Computed properties of Hf3Zr3Fe8In2 (Cm)

This crystal was built from Hf3Ru4Al (R-3m; itself a constructed crystal) by replacing Ru by Fe, then replacing Al by In, then replacing 50% of the Hf by Zr in an ordered pattern.

Method
We optimised the atoms and lattice with plane-wave r2SCAN in our DFT code, keeping the symmetry. For comparison we relaxed it with the hybrid HSE06 (our DFT code).

Computing times, on virtual CPUs of a shared AMD EPYC server
Method | k-points | One run
r2SCAN (our DFT code) | 7×7×4 | 3.2 min on 2 CPUs
r2SCAN (VASP) | 7×7×4 | not given
r2SCAN+rVV10 (our DFT code) | 7×7×4 | 2.1 min on 2 CPUs
TM (VASP) | 7×7×4 | not given
HSE06 (our DFT code) | 7×7×4 | 1.7 min on 16 CPUs
HSEsol (our DFT code) | 7×7×4 | 1.8 min on 16 CPUs
One run is the wall time to compute the 16-atom cell from scratch, at fixed geometry with those k-points, plus any analysis of its bands, orbitals and charges, which differs between methods.

The properties listed below are for a state with no moment on Fe. HSE06 tends to make a metal's bands too wide and its moments too large, so a GGA is often nearer to measurement. The density of states is a broadened average over interpolated bands, and can be 20% or more from the value at the Fermi level itself.

Structure
data_Hf3Zr3Fe8In2
_symmetry_space_group_name_H-M 'Cm'
_symmetry_Int_Tables_number 8
_cell_length_a 14.627
_cell_length_b 4.41
_cell_length_c 7.641
_cell_angle_alpha 90
_cell_angle_beta 100.03
_cell_angle_gamma 90
loop_
_atom_site_label
_atom_site_fract_x
_atom_site_fract_y
_atom_site_fract_z
In1 0.7502 0 0.2506
In2 0.2502 0 0.7496
Fe1 0.819 0 0.9387
Fe2 0.319 0 0.4406
Fe3 0.181 0 0.0602
Fe4 0.682 0 0.5607
Fe5 0.9404 0 0.3143
Fe6 0.4402 0 0.8126
Fe7 0.0592 0 0.6864
Fe8 0.5593 0 0.1864
Hf1 0.9997 0 0.999
Hf2 0.4995 0 0.5007
Zr1 0.6307 0 0.8769
Zr2 0.1305 0 0.3768
Zr3 0.3693 0 0.1233
Hf3 0.87 0 0.6231

Properties
Formation energy (eV/atom): r2SCAN gives 0.040, HSE06 gives 0.277
Volume per atom (Å³): r2SCAN gives 15.17, HSE06 gives 15.16
Density of states within 0.4 eV of E_F (states/eV per atom): r2SCAN gives 0.90, HSE06 gives 0.43

It has no band gap in r2SCAN, and the states at the Fermi level are mainly Fe d. It has none in HSE06 or HSEsol either. PBEsol in our DFT code disagrees on the formation energy, giving −0.204 eV/atom. The machine-learned potential PET-OMat-S disagrees on the formation energy, giving −0.179 eV/atom.

Stability
At 0 K, the machine-learned potential PET-OMat-S finds no imaginary vibration in a supercell of 32 atoms. In r2SCAN it is unstable against its elements.